Relaxed structures from a DFT study of these cases:
- an O vacancy with added N near the interface of orthorhombic Hf0.5Zr0.5O2(100) on amorphous SiO2
- an O vacancy near the interface of orthorhombic Hf0.5Zr0.5O2(100) on amorphous SiO2

They can include metastable forms and reference structures, such as a clean host or a free molecule. Learned potentials proposed many of the starting structures, and made any amorphous part.

A periodic cell (Hf25NO173Si37Zr25, charge +1, net moment 2 μB), relaxed in r2SCAN:
261
Lattice="11.3069 0 0 0.0483 11.343 0 0 0 25.8547" pbc="T T T"
O 9.675 7.992 0.008
O 11.178 10.275 0.035
O 6.721 1.066 0.166
O 2.865 6.006 0.171
O 4.935 7.648 0.228
O 9.296 1.882 0.297
O 0.328 6.776 0.325
O 7.253 8.837 0.26
O 4.86 4.105 0.415
O 2.437 10.915 0.379
Zr 9.104 4.12 0.945
Hf 1.081 4.966 0.932
Zr 2.418 1.841 0.951
Hf 3.544 9.286 1.045
Zr 11.284 8.608 1.186
Zr 4.637 5.836 1.294
Zr 6.823 10.691 1.274
Hf 10.461 0.609 1.438
Hf 5.907 2.773 1.366
Hf 8.223 7.397 1.401
O 8.79 10.734 1.748
O 4.246 1.589 1.789
O 10.91 3.685 1.83
O 6.589 6.19 1.86
O 1.851 8.445 1.887
O 7.685 3.321 2.438
O 2.025 3.414 2.447
O 5.317 10.091 2.421
O 0.931 1.09 2.471
O 8.892 5.608 2.587
O 9.905 7.928 2.563
O 3.213 5.59 2.679
O 4.156 7.922 2.661
O 11.035 10.234 2.693
O 6.482 1.025 2.752
O 0.699 6.124 2.945
O 5.285 4.02 3.019
O 7.476 8.667 2.979
O 9.782 1.614 3.121
O 3.006 10.727 3.053
Zr 4.593 0.512 3.624
Zr 0.259 2.854 3.616
Zr 2.415 7.331 3.616
Zr 7.053 5.115 3.65
Zr 9.26 9.701 3.719
Hf 7.945 1.816 4.021
Hf 3.423 4.08 4.024
Hf 10.302 6.302 4.011
Hf 5.638 8.595 3.966
Hf 1.251 10.886 3.989
O 3.487 1.985 4.477
O 10.325 4.239 4.523
O 5.812 6.534 4.476
O 1.235 8.794 4.514
O 8.075 11.1 4.536
O 0.504 1.286 5.051
O 7.291 3.557 5.073
O 2.746 5.817 5.137
O 9.562 8.094 5.062
O 5.056 10.344 5.061
O 1.671 3.558 5.244
O 8.461 5.832 5.224
O 6.167 1.302 5.344
O 3.93 8.091 5.274
O 10.701 10.387 5.279
O 4.675 4.253 5.732
O 0.172 6.52 5.731
O 6.947 8.815 5.694
O 2.46 11.078 5.745
O 9.162 2.014 5.773
Zr 2.308 1.804 6.296
Zr 9.105 4.084 6.296
Zr 4.57 6.35 6.281
Zr 0.065 8.633 6.27
Zr 6.84 10.899 6.29
Hf 10.373 0.638 6.612
Hf 8.114 7.425 6.586
Hf 3.65 9.684 6.63
Hf 5.855 2.884 6.67
Hf 1.36 5.135 6.658
O 6.426 6.228 7.117
O 4.134 1.737 7.221
O 10.946 3.972 7.182
O 1.917 8.57 7.16
O 8.675 10.842 7.173
O 0.827 1.131 7.629
O 7.621 3.437 7.736
O 3.14 5.663 7.711
O 9.875 7.959 7.654
O 5.407 10.246 7.722
O 8.777 5.687 7.849
O 11.038 10.211 7.836
O 4.28 7.988 7.878
O 6.524 1.166 7.989
O 1.992 3.397 7.955
O 7.501 8.563 8.346
O 9.767 1.745 8.445
O 5.236 3.964 8.441
O 0.746 6.277 8.353
O 3.066 10.818 8.405
Zr 6.935 5.234 8.918
Zr 2.5 7.436 8.877
Zr 9.187 9.757 8.862
Zr 4.747 0.65 8.991
Zr 0.177 2.89 8.963
Hf 1.216 10.839 9.15
Hf 10.201 6.42 9.174
Hf 7.928 1.945 9.345
Hf 5.691 8.731 9.315
Hf 3.418 4.059 9.357
O 5.696 6.644 9.698
O 1.212 8.772 9.716
O 10.317 4.371 9.84
O 3.528 1.98 10.018
O 8.233 11.278 9.961
O 0.622 1.216 10.153
O 9.592 8.168 10.248
O 2.717 5.84 10.272
O 10.674 10.409 10.346
O 7.3 3.717 10.427
O 8.408 5.99 10.41
O 5.072 10.477 10.391
O 6.185 1.474 10.634
O 1.6 3.547 10.646
O 3.882 8.234 10.553
O 11.31 6.571 11.03
O 7.01 8.976 10.968
O 4.657 4.331 11.065
O 2.24 10.839 11.123
O 9.163 2.215 11.153
Zr 11.313 8.706 11.4
Zr 2.192 1.551 11.537
Zr 9.039 4.295 11.515
Zr 4.464 6.432 11.458
Hf 10.045 0.461 11.678
Zr 6.813 11.005 11.695
Hf 1.21 5.263 11.849
Hf 8.214 7.56 11.854
Hf 5.918 3.071 12.101
O 6.392 6.378 12.175
Hf 3.587 9.678 12.236
N 1.948 8.256 12.275
O 10.87 3.987 12.531
O 8.533 11.131 12.611
O 0.286 1.477 12.666
O 2.967 5.895 12.827
O 3.552 0.847 12.921
O 9.873 8.191 12.895
O 11.012 10.301 12.914
O 8.787 5.817 13.01
O 6.147 1.304 13.147
O 7.454 3.824 13.241
O 4.651 7.79 13.172
O 5.323 10.384 13.204
O 1.905 3.267 13.28
Si 0.284 2.881 13.449
O 4.514 3.381 13.559
Si 6.118 7.248 13.598
O 7.318 8.279 13.562
Si 4.887 0.523 13.822
O 0.784 5.865 13.79
Si 10.353 9.284 14.024
O 2.7 9.839 14.052
Si 7.821 5.162 14.17
Si 2.263 6.128 14.345
Si 3.166 3.496 14.4
O 6.484 6.022 14.635
O 0.342 8.7 14.777
O 11.046 2.715 14.907
Si 1.909 8.944 15.132
O 9.245 9.623 15.144
O 2.904 4.889 15.164
O 2.563 7.456 15.182
O 4.801 0.707 15.435
O 2.861 2.333 15.483
O 8.707 4.985 15.5
O 0.363 0.303 15.974
Si 11.056 1.77 16.224
Si 4.108 1.85 16.396
O 9.545 7.356 16.434
O 5.033 3.192 16.549
O 9.502 1.574 16.612
Si 9.256 8.946 16.642
O 1.85 9.595 16.626
Si 9.426 5.773 16.738
O 10.817 5.006 17.061
Si 0.602 10.5 17.133
O 0.542 2.618 17.347
O 7.483 3.09 17.305
O 7.839 9.154 17.448
O 10.524 9.66 17.382
Si 6.032 3.608 17.76
O 3.678 1.402 17.892
Si 8.677 2.18 17.863
Si 11.08 3.808 18.141
O 8.641 5.588 18.119
O 6.101 5.182 18.16
O 0.944 11.298 18.498
O 8.038 0.96 18.692
O 9.716 3.105 18.708
Si 7.108 8.924 18.915
Si 7.347 5.822 19.024
O 5.561 2.763 19.053
O 5.489 9.065 19.186
O 7.34 7.392 19.327
Si 4.261 1.854 19.361
O 0.665 4.323 19.354
O 1.281 6.901 19.694
O 7.819 9.97 19.922
Si 8.464 0.081 19.977
Si 0.34 10.947 19.961
O 10.096 11.29 20.004
O 4.728 0.537 20.144
O 0.542 9.367 20.096
O 3.296 2.66 20.401
O 7.478 5.056 20.433
Si 1.163 5.436 20.381
O 3.09 8.736 20.396
Si 1.557 8.235 20.578
Si 4.698 8.791 20.603
O 2.631 5.099 20.936
O 1 0.434 21.135
O 5.085 4.362 21.208
O 8.034 0.887 21.284
O 5.189 7.434 21.348
Si 3.573 3.909 21.436
Si 4.702 0.156 21.723
Si 6.588 4.611 21.704
O 0.178 5.526 21.668
O 5.073 9.928 21.701
O 1.103 7.932 22.111
O 7.224 3.251 22.275
O 3.275 0.418 22.377
Si 7.258 1.655 22.437
Si 1.701 0.649 22.559
O 5.77 1.038 22.553
O 6.5 5.765 22.843
Si 0.457 6.62 22.836
Si 5.462 7.012 22.892
O 3.385 3.671 23.036
O 1.402 2.129 23.149
O 4.085 6.669 23.656
O 10.402 6.783 23.686
O 6.166 8.213 23.749
O 1.232 10.922 23.675
O 8.101 1.393 23.8
O 1.606 6.188 23.874
Si 2.512 2.848 24.129
Si 2.821 6.932 24.665
O 3.308 1.73 24.97
O 2.649 8.464 25.164
Si 7.921 1.902 25.293
Si 10.182 6.447 25.27
Si 5.875 8.673 25.251
Si 1.133 11.103 25.261
O 1.867 3.583 25.484
O 10.675 4.793 25.519
O 5.2 10.099 25.638
O 7.426 3.405 25.651
O 0.587 1.228 25.792
O 8.633 5.901 25.82

A periodic cell (Hf25NO173Si37Zr25, charge +3, net moment 2 μB), relaxed in r2SCAN:
261
Lattice="11.3069 0 0 0.0483 11.343 0 0 0 25.8547" pbc="T T T"
O 11.176 10.271 0.032
O 2.812 5.996 0.058
O 6.735 1.085 0.163
O 4.704 7.791 0.233
O 9.302 1.898 0.305
O 0.319 6.758 0.288
O 7.155 8.813 0.28
O 2.441 10.858 0.339
O 4.849 4.161 0.431
Zr 9.096 4.128 0.943
Hf 1.048 4.945 0.925
Zr 2.436 1.847 0.952
Zr 4.608 5.931 1.231
Zr 11.318 8.592 1.164
Hf 3.647 9.53 1.346
Zr 6.863 10.728 1.268
Hf 10.483 0.612 1.424
Hf 5.905 2.81 1.355
Hf 8.222 7.416 1.386
O 8.815 10.728 1.726
O 4.268 1.583 1.799
O 10.905 3.698 1.843
O 6.547 6.237 1.837
O 1.95 8.437 1.754
O 7.695 3.339 2.435
O 0.962 1.091 2.471
O 2.029 3.428 2.45
O 9.927 7.94 2.544
O 5.377 10.133 2.483
O 3.227 5.611 2.616
O 8.873 5.637 2.584
O 6.52 1.051 2.747
O 11.068 10.235 2.681
O 4.188 7.965 2.751
O 0.711 6.165 2.914
O 5.306 3.996 3.045
O 7.51 8.671 3
O 3.05 10.727 3.03
O 9.809 1.613 3.117
Zr 0.275 2.864 3.619
Zr 7.053 5.128 3.639
Zr 2.421 7.33 3.612
Zr 4.682 0.577 3.678
Zr 9.289 9.708 3.709
Hf 7.984 1.84 4.016
Hf 3.443 4.098 3.994
Hf 10.307 6.322 3.996
Hf 5.696 8.598 4.023
Hf 1.26 10.911 3.995
O 3.503 2.005 4.471
O 10.352 4.261 4.516
O 5.849 6.547 4.496
O 1.274 8.812 4.476
O 8.105 11.116 4.537
O 0.525 1.301 5.051
O 7.32 3.58 5.071
O 2.777 5.831 5.096
O 9.593 8.111 5.055
O 5.084 10.366 5.081
O 1.695 3.573 5.241
O 8.491 5.848 5.226
O 6.175 1.323 5.321
O 3.97 8.099 5.321
O 10.746 10.401 5.274
O 4.69 4.266 5.724
O 0.214 6.546 5.703
O 6.986 8.838 5.726
O 2.496 11.095 5.722
O 9.187 2.03 5.771
Zr 2.33 1.821 6.293
Zr 9.132 4.105 6.293
Zr 4.598 6.353 6.292
Zr 0.095 8.643 6.262
Zr 6.879 10.923 6.296
Hf 10.392 0.65 6.615
Hf 1.379 5.149 6.64
Hf 8.157 7.431 6.59
Hf 3.679 9.7 6.637
Hf 5.885 2.917 6.658
O 6.459 6.25 7.122
O 4.166 1.759 7.221
O 10.973 3.996 7.181
O 1.93 8.608 7.169
O 8.705 10.853 7.188
O 0.85 1.141 7.617
O 7.65 3.459 7.73
O 3.151 5.677 7.687
O 9.916 7.973 7.652
O 5.45 10.254 7.736
O 11.056 10.224 7.849
O 8.822 5.707 7.86
O 4.29 8.003 7.9
O 6.56 1.18 7.966
O 2.02 3.407 7.952
O 0.767 6.302 8.342
O 9.798 1.774 8.439
O 5.267 3.991 8.424
O 7.546 8.557 8.364
O 3.099 10.857 8.386
Zr 6.97 5.251 8.915
Zr 2.506 7.441 8.876
Zr 9.234 9.755 8.878
Zr 4.775 0.677 8.96
Zr 0.204 2.916 8.957
Hf 1.246 10.864 9.134
Hf 10.239 6.448 9.194
Hf 7.961 1.953 9.334
Hf 3.454 4.073 9.342
Hf 5.734 8.714 9.291
O 5.721 6.657 9.697
O 1.28 8.801 9.772
O 10.4 4.422 9.885
O 3.59 2.002 10.029
O 8.293 11.283 9.985
O 0.653 1.244 10.136
O 2.751 5.84 10.254
O 9.645 8.181 10.263
O 7.329 3.717 10.406
O 8.445 5.994 10.41
O 10.73 10.41 10.388
O 5.054 10.478 10.407
O 6.225 1.459 10.608
O 1.647 3.543 10.639
O 3.886 8.233 10.565
O 7.022 8.999 10.961
O 2.299 10.913 11.041
O 9.181 2.216 11.146
O 4.692 4.344 11.06
O 0.138 6.662 11.063
Zr 2.212 1.589 11.52
Zr 9.046 4.295 11.524
Zr 4.475 6.426 11.47
Zr 0.083 8.743 11.456
Hf 10.055 0.466 11.692
Zr 6.871 11.012 11.697
Hf 1.213 5.226 11.839
Hf 8.213 7.562 11.84
Hf 3.735 9.787 11.991
Hf 5.935 3.055 12.066
O 6.403 6.389 12.162
O 10.877 3.957 12.512
O 0.309 1.455 12.643
N 1.986 8.746 12.69
O 8.552 11.144 12.651
O 2.94 5.91 12.809
O 3.52 0.685 12.934
O 9.851 8.217 12.861
O 8.792 5.813 13.007
O 11.006 10.308 12.995
O 6.139 1.279 13.112
O 7.447 3.823 13.216
O 4.643 7.774 13.179
O 5.344 10.348 13.198
O 1.902 3.218 13.284
Si 0.276 2.851 13.445
O 4.481 3.266 13.492
Si 6.119 7.251 13.594
O 7.322 8.278 13.551
Si 4.901 0.49 13.816
O 0.781 5.761 13.803
O 2.374 9.453 13.81
Si 10.251 9.283 14.036
Si 7.812 5.157 14.162
Si 2.259 6.025 14.34
Si 3.176 3.41 14.392
O 6.473 6.013 14.617
O 0.151 8.55 14.842
O 10.979 2.655 14.872
O 2.965 4.817 15.137
Si 1.681 8.712 15.222
O 9.162 9.647 15.156
O 2.478 7.33 15.26
O 4.811 0.658 15.427
O 2.865 2.256 15.474
O 8.682 4.965 15.493
O 0.334 0.272 15.982
Si 11.008 1.738 16.21
Si 4.121 1.804 16.401
O 9.455 7.354 16.423
O 5.033 3.155 16.519
O 9.467 1.531 16.623
Si 9.189 8.945 16.647
O 1.802 9.571 16.562
Si 9.388 5.767 16.731
O 10.795 5.013 17.02
Si 0.554 10.478 17.143
O 0.521 2.604 17.293
O 7.475 3.089 17.294
O 10.493 9.621 17.375
O 7.788 9.189 17.451
Si 6.021 3.611 17.735
O 3.693 1.371 17.898
Si 8.658 2.176 17.869
Si 11.073 3.805 18.086
O 6.084 5.19 18.111
O 8.629 5.577 18.123
O 0.96 11.196 18.523
O 8.006 0.978 18.717
O 9.72 3.106 18.681
Si 7.071 8.941 18.919
O 5.541 2.794 19.041
Si 7.316 5.828 18.998
O 5.454 9.098 19.187
O 0.716 4.322 19.252
O 7.297 7.399 19.293
Si 4.265 1.861 19.364
O 1.301 6.91 19.671
O 7.795 9.971 19.933
Si 8.447 0.08 19.984
Si 0.319 10.913 19.994
O 10.081 11.277 19.965
O 4.757 0.563 20.162
O 0.499 9.342 20.241
Si 1.128 5.428 20.315
O 3.288 2.666 20.394
O 7.436 5.063 20.407
O 3.068 8.759 20.425
Si 1.558 8.206 20.619
Si 4.679 8.821 20.606
O 2.541 5.072 20.991
O 0.974 0.452 21.133
O 5.039 4.418 21.21
O 8.044 0.882 21.303
O 5.186 7.459 21.331
Si 3.544 3.909 21.438
O 0.024 5.519 21.511
Si 4.705 0.174 21.736
Si 6.558 4.625 21.684
O 5.055 9.942 21.718
O 1.171 7.789 22.155
O 7.182 3.259 22.252
O 3.267 0.442 22.37
Si 7.254 1.666 22.435
Si 1.691 0.653 22.549
O 5.776 1.032 22.586
O 6.508 5.789 22.828
Si 0.382 6.482 22.758
Si 5.444 7.009 22.86
O 3.402 3.635 23.042
O 1.386 2.12 23.172
O 4.04 6.564 23.547
O 1.519 5.824 23.719
O 10.383 6.737 23.664
O 1.238 10.907 23.664
O 8.116 1.435 23.794
O 6.024 8.22 23.794
Si 2.513 2.83 24.129
Si 2.705 6.652 24.435
O 2.28 8.223 24.817
O 3.316 1.721 24.984
Si 1.13 11.093 25.247
Si 7.932 1.925 25.287
Si 10.164 6.442 25.253
Si 5.754 8.726 25.284
O 1.877 3.563 25.504
O 10.654 4.779 25.517
O 7.421 3.422 25.657
O 5.165 10.184 25.718
O 0.606 1.218 25.797
O 8.622 5.91 25.82
O 9.674 8.001 25.847

A periodic cell (Hf25NO173Si37Zr25, charge +1), relaxed in r2SCAN:
261
Lattice="11.3069 0 0 0.0483 11.343 0 0 0 25.8547" pbc="T T T"
O 9.678 7.99 0.002
O 11.184 10.272 0.026
O 6.727 1.064 0.163
O 2.866 6.002 0.17
O 4.936 7.648 0.225
O 9.301 1.882 0.293
O 0.33 6.772 0.32
O 7.256 8.833 0.254
O 4.864 4.101 0.408
O 2.441 10.914 0.369
Zr 2.424 1.837 0.943
Zr 9.109 4.117 0.941
Hf 1.083 4.963 0.927
Hf 3.549 9.29 1.046
Zr 11.292 8.606 1.178
Zr 4.644 5.833 1.286
Zr 6.831 10.688 1.269
Hf 10.468 0.607 1.43
Hf 5.912 2.771 1.362
Hf 8.229 7.397 1.397
O 8.798 10.732 1.741
O 4.253 1.586 1.779
O 10.915 3.683 1.825
O 6.595 6.19 1.855
O 1.857 8.442 1.883
O 7.694 3.318 2.433
O 2.032 3.413 2.44
O 5.326 10.087 2.414
O 0.94 1.088 2.459
O 8.899 5.607 2.583
O 9.915 7.926 2.555
O 3.226 5.588 2.674
O 4.163 7.924 2.659
O 11.043 10.233 2.687
O 6.489 1.021 2.75
O 0.71 6.12 2.937
O 5.295 4.018 3.012
O 7.487 8.669 2.973
O 3.014 10.724 3.034
O 9.792 1.612 3.114
Zr 4.601 0.507 3.617
Zr 0.267 2.852 3.61
Zr 7.063 5.114 3.645
Zr 2.424 7.328 3.611
Zr 9.271 9.698 3.714
Hf 7.955 1.814 4.017
Hf 3.434 4.078 4.016
Hf 10.313 6.301 4.005
Hf 5.649 8.593 3.961
Hf 1.261 10.885 3.98
O 3.501 1.985 4.468
O 10.339 4.24 4.517
O 5.825 6.534 4.469
O 1.25 8.796 4.507
O 8.095 11.1 4.535
O 0.516 1.284 5.039
O 7.304 3.558 5.066
O 2.758 5.814 5.127
O 9.577 8.094 5.056
O 5.07 10.341 5.052
O 1.683 3.556 5.238
O 8.475 5.832 5.222
O 6.187 1.298 5.346
O 3.943 8.086 5.27
O 10.715 10.386 5.281
O 4.692 4.253 5.72
O 0.19 6.526 5.72
O 6.964 8.814 5.688
O 2.48 11.082 5.723
O 9.176 2.018 5.766
Zr 2.318 1.802 6.285
Zr 9.119 4.089 6.294
Zr 4.586 6.346 6.274
Zr 0.08 8.634 6.266
Zr 6.864 10.892 6.29
Hf 10.373 0.637 6.61
Hf 1.373 5.137 6.648
Hf 8.136 7.428 6.583
Hf 3.662 9.685 6.619
Hf 5.874 2.886 6.66
O 6.445 6.236 7.111
O 4.149 1.749 7.213
O 10.958 3.983 7.176
O 1.925 8.584 7.157
O 8.686 10.845 7.188
O 0.831 1.135 7.612
O 9.896 7.965 7.647
O 7.638 3.44 7.728
O 3.153 5.661 7.693
O 5.421 10.241 7.71
O 2.005 3.4 7.947
O 8.806 5.698 7.855
O 4.284 7.986 7.874
O 11.041 10.216 7.853
O 6.533 1.165 7.993
O 0.761 6.293 8.342
O 7.522 8.566 8.34
O 9.775 1.767 8.437
O 5.259 3.979 8.423
O 3.075 10.843 8.364
Zr 6.959 5.236 8.908
Zr 2.499 7.433 8.87
Zr 9.227 9.745 8.894
Zr 4.746 0.655 8.969
Zr 0.186 2.91 8.953
Hf 1.227 10.868 9.137
Hf 10.226 6.458 9.194
Hf 7.942 1.934 9.346
Hf 3.446 4.066 9.335
Hf 5.718 8.709 9.284
O 5.718 6.644 9.692
O 1.282 8.806 9.75
O 10.384 4.415 9.873
O 3.567 2.003 10.005
O 8.279 11.274 9.993
O 0.62 1.247 10.134
O 9.61 8.173 10.238
O 2.749 5.833 10.253
O 7.316 3.708 10.412
O 8.437 5.982 10.403
O 10.73 10.403 10.408
O 5.05 10.455 10.372
O 3.881 8.207 10.548
O 6.203 1.451 10.638
O 1.629 3.548 10.629
O 0.124 6.662 11.042
O 7.007 8.98 10.954
O 2.312 10.947 11.011
O 4.687 4.321 11.058
O 9.174 2.215 11.15
Zr 2.192 1.602 11.512
Zr 9.048 4.288 11.51
Zr 4.478 6.409 11.475
Zr 0.167 8.752 11.505
Hf 10.028 0.45 11.705
Zr 6.806 10.989 11.707
Hf 1.216 5.245 11.83
Hf 8.231 7.563 11.819
Hf 3.603 9.698 12.008
Hf 5.933 3.058 12.095
O 6.42 6.357 12.16
O 10.876 3.979 12.512
N 1.956 8.629 12.632
O 8.497 11.15 12.643
O 0.287 1.479 12.651
O 2.972 5.837 12.798
O 9.86 8.229 12.85
O 3.471 0.833 12.96
O 8.814 5.816 12.999
O 10.966 10.35 13.024
O 6.102 1.277 13.139
O 7.477 3.813 13.233
O 4.659 7.722 13.197
O 5.231 10.364 13.182
O 1.904 3.256 13.276
Si 0.283 2.879 13.441
O 4.515 3.351 13.543
O 7.322 8.28 13.53
Si 6.143 7.226 13.586
Si 4.831 0.509 13.807
O 0.789 5.816 13.773
O 2.311 9.607 13.768
Si 10.244 9.288 14.037
Si 7.855 5.153 14.16
Si 2.271 6.093 14.302
Si 3.17 3.48 14.389
O 6.526 6.013 14.631
O 11.02 2.73 14.893
O 0.146 8.589 14.861
O 2.93 4.878 15.146
Si 1.714 8.798 15.107
O 2.501 7.404 15.204
O 9.137 9.627 15.157
O 4.759 0.675 15.427
O 2.847 2.329 15.481
O 8.74 4.972 15.491
O 0.331 0.328 15.953
Si 11.025 1.793 16.212
Si 4.091 1.833 16.391
O 5.025 3.17 16.54
O 9.489 7.36 16.466
O 1.821 9.629 16.491
O 9.475 1.588 16.609
Si 9.409 5.772 16.748
Si 9.213 8.953 16.651
O 10.809 5.029 17.093
Si 0.58 10.513 17.088
O 0.517 2.627 17.339
O 7.466 3.098 17.309
O 10.509 9.669 17.353
O 7.814 9.178 17.474
Si 6.01 3.605 17.756
O 3.662 1.389 17.889
Si 8.656 2.186 17.868
O 8.605 5.565 18.114
Si 11.065 3.811 18.15
O 6.067 5.179 18.162
O 0.975 11.258 18.467
O 8.016 0.964 18.695
O 9.701 3.105 18.713
Si 7.095 8.929 18.938
O 5.541 2.757 19.047
Si 7.319 5.818 19.022
O 5.477 9.069 19.203
O 7.327 7.389 19.326
Si 4.246 1.843 19.356
O 0.66 4.304 19.365
O 1.267 6.889 19.69
O 7.815 9.973 19.944
Si 0.346 10.933 19.932
O 10.105 11.295 19.941
Si 8.47 0.082 19.97
O 4.719 0.527 20.137
O 0.523 9.352 20.085
O 3.281 2.65 20.396
O 7.46 5.052 20.429
Si 1.162 5.425 20.382
O 3.074 8.728 20.392
Si 1.541 8.225 20.573
Si 4.68 8.786 20.613
O 2.637 5.098 20.922
O 1.003 0.416 21.113
O 5.081 4.338 21.213
O 8.078 0.89 21.289
Si 3.565 3.899 21.43
O 5.176 7.428 21.351
Si 4.699 0.154 21.719
Si 6.582 4.6 21.705
O 0.183 5.512 21.673
O 5.049 9.922 21.712
O 1.09 7.927 22.106
O 7.233 3.245 22.271
O 3.275 0.436 22.371
Si 7.274 1.648 22.431
Si 1.696 0.645 22.542
O 5.787 1.027 22.531
O 6.493 5.755 22.841
Si 0.454 6.614 22.836
Si 5.458 7.005 22.893
O 3.366 3.669 23.028
O 1.386 2.123 23.134
O 4.084 6.664 23.66
O 10.398 6.777 23.682
O 6.167 8.206 23.746
O 1.234 10.917 23.662
O 8.105 1.387 23.799
O 1.605 6.19 23.874
Si 2.496 2.841 24.118
Si 2.82 6.932 24.667
O 3.299 1.725 24.955
O 2.648 8.464 25.163
Si 5.877 8.671 25.247
Si 1.138 11.1 25.249
Si 7.926 1.9 25.29
Si 10.183 6.444 25.267
O 1.863 3.578 25.476
O 10.677 4.791 25.513
O 7.431 3.403 25.646
O 5.205 10.098 25.632
O 0.59 1.224 25.78
O 8.635 5.899 25.817
